Relaxed crystal structures

MgMnFeCl6 (Pnn2), relaxed in r2SCAN+U:
{"group": "Pnn2", "cell": {"a": 5.803, "b": 6.041, "c": 11.224}, "sites": [["Mg", "2a", 0, 0, 0], ["Mn", "2a", 0, 0, 0.3358], ["Fe", "2a", 0, 0, 0.6677], ["Cl", "4c", 0.2751, 0.3263, 0.0035], ["Cl", "4c", 0.2789, 0.3299, 0.3339], ["Cl", "4c", 0.2734, 0.3246, 0.6655]]}
